Relaxed surfaces of Mg5Ta3N8 (R-3m)

Miller indices refer to the conventional cell with roughly a = 6.2 Å, c = 15.3 Å. A slab's termination, or an adsorbate's site, needn't be the most stable one. Unless it was free, the lattice is the bulk crystal's, which may come from another functional.

A (01-12) slab (15 Mg, 24 N and 9 Ta atoms), relaxed in r2SCAN with the first 16 atoms held:
48
Lattice="6.1522 0 0 0 6.1783 0 0 0 25.898" pbc="T T F"
N 3.076 0.02 11.809
Mg 1.538 1.61 11.841
Mg 4.614 1.61 11.841
N 3.076 3.25 11.84
Ta 1.538 4.699 11.841
Ta 4.614 4.699 11.841
N 0 6.148 11.843
N 0 3.2 11.873
Mg 0 0.078 14.021
Mg 3.076 0.078 14.021
Ta 0 3.167 14.021
Mg 3.076 3.167 14.021
N 1.489 4.665 13.953
N 4.663 4.665 13.953
N 1.489 1.67 14.089
N 4.663 1.67 14.089
N 0 0.139 7.39
N 0 2.999 7.413
N 3.076 2.97 7.369
N 3.076 0.099 7.461
Mg 1.52 4.631 7.465
Mg 4.632 4.631 7.465
Ta 1.525 1.57 7.624
Ta 4.627 1.57 7.624
N 1.568 1.555 9.564
N 4.584 1.555 9.564
Mg 0 0.009 9.672
Mg 3.076 3.125 9.676
Mg 0 3.179 9.672
N 1.579 4.692 9.66
N 4.573 4.692 9.66
Ta 3.076 6.091 9.674
N 0 0.203 16.189
N 0 3.138 16.177
N 3.076 3.08 16.189
Mg 1.525 4.726 16.182
Mg 4.627 4.726 16.182
N 3.076 0.116 16.275
Ta 1.525 1.661 16.263
Ta 4.627 1.661 16.263
N 1.593 1.599 18.284
N 4.559 1.599 18.284
Ta 3.076 6.1 18.3
Mg 0 0.092 18.391
Mg 3.076 3.176 18.399
Mg 0 3.288 18.418
N 1.603 4.808 18.445
N 4.55 4.808 18.445
